Relaxed structures: Al0.8125Ga0.1875As/MgS on GaAs(110)

Each layer is strained to the substrate's lattice, and an alloy is one quasirandom cell.

A superlattice of the two layers (Al26As32Ga6Mg32S32), relaxed in r2SCAN:
128
Lattice="7.9917 0 0 0 11.302 0 0 0 31.9891" pbc="T T T"
Al -0.001 0.082 1.032
Al 3.995 0.082 1.032
As 1.998 4.359 0.993
As 5.992 4.36 0.995
Al 0 5.734 1.033
Al 3.995 5.734 1.033
As 1.998 10.01 0.993
As 5.993 10.01 0.993
As 0 1.577 2.976
As 3.994 1.578 2.974
Al 1.998 2.999 3.01
Al 5.992 2.996 3.01
As 3.995 7.23 2.976
As 7.991 7.228 2.978
Al 5.992 8.65 3.01
Al 1.998 8.65 3.012
Ga 3.997 0.16 4.991
Al 7.99 0.167 4.991
As 1.993 4.393 5.021
As 5.998 4.393 5.019
Al 0.001 5.817 4.994
Ga 3.996 5.809 4.993
As 1.993 10.045 5.023
As 5.998 10.043 5.022
As 0.003 1.568 7.003
As 3.992 1.566 7.006
Al 1.998 2.988 7.025
Ga 5.992 2.984 7.024
As 0 7.221 7.004
As 3.996 7.22 7.007
Al 1.999 8.636 7.025
Al 5.992 8.636 7.025
Al 3.998 0.154 9.013
Al 7.991 0.158 9.011
As 1.999 4.392 9.035
As 5.994 4.395 9.035
Al 0.001 5.809 9.011
Al 3.995 5.806 9.011
As 1.998 10.043 9.035
As 5.994 10.042 9.036
As 0.001 1.567 11.016
As 3.995 1.57 11.012
Al 1.998 2.986 11.047
Al 5.993 2.981 11.039
As 3.997 7.221 11.013
As 7.99 7.218 11.017
Al 1.998 8.635 11.047
Al 5.994 8.637 11.049
Al 0.002 0.173 13.025
Ga 3.995 0.167 13.022
As 5.998 4.407 13.046
Al 0.005 5.833 13.036
Ga 3.994 5.826 13.03
As 1.995 4.401 13.059
As 1.994 10.045 13.063
As 5.998 10.049 13.063
As 0.013 1.527 15.046
Al 2.001 2.921 15.008
Ga 5.991 2.879 14.958
Al 2.001 8.559 15.012
Al 5.992 8.56 15.01
As 3.984 1.52 15.051
As 0 7.189 15.052
As 3.997 7.182 15.057
S 1.999 4.107 17.014
S 5.995 4.106 17.025
Mg 4.007 5.546 17.038
Mg 7.982 5.55 17.033
S 1.999 9.756 17.017
S 5.995 9.752 17.018
Mg 4 11.202 17.043
Mg 7.99 11.206 17.038
Mg 1.998 2.657 19.016
Mg 5.995 2.664 19.015
Mg 1.998 8.307 19.02
Mg 5.995 8.304 19.022
S 0 1.258 19.071
S 3.997 1.26 19.073
S 0.002 6.909 19.07
S 3.995 6.91 19.071
S 1.998 4.084 21.008
S 5.994 4.084 21.014
Mg 0 5.493 21.048
Mg 3.997 5.493 21.049
S 1.998 9.736 21.01
S 5.994 9.735 21.01
Mg 0 11.145 21.05
Mg 3.996 11.145 21.05
S 0 1.266 23.035
S 3.996 1.266 23.035
Mg 1.998 2.676 23.007
Mg 5.994 2.675 23.01
S 0 6.916 23.034
S 3.996 6.917 23.035
Mg 1.998 8.326 23.008
Mg 5.994 8.326 23.008
S 1.998 4.091 24.999
S 5.994 4.091 25.001
Mg 0 5.5 25.024
Mg 3.996 5.5 25.024
S 1.998 9.741 25
S 5.994 9.742 24.999
Mg 0 11.151 25.024
Mg 3.996 11.151 25.025
S 0 1.258 27.024
S 3.996 1.258 27.024
Mg 1.998 2.667 26.983
Mg 5.994 2.667 26.984
S 0 6.909 27.024
S 3.996 6.909 27.024
Mg 1.998 8.318 26.983
Mg 5.994 8.318 26.983
S 1.997 4.083 28.962
S 5.993 4.083 28.963
Mg 0 5.482 29.014
Mg 3.995 5.482 29.014
S 1.997 9.734 28.963
S 5.993 9.734 28.962
Mg 0 11.133 29.014
Mg 3.995 11.133 29.014
S -0.001 1.279 31.016
S 3.995 1.279 31.016
Mg 1.998 2.731 31
Mg 5.993 2.731 31.001
S -0.001 6.93 31.017
S 3.995 6.93 31.016
Mg 1.998 8.381 31
Mg 5.993 8.381 30.999
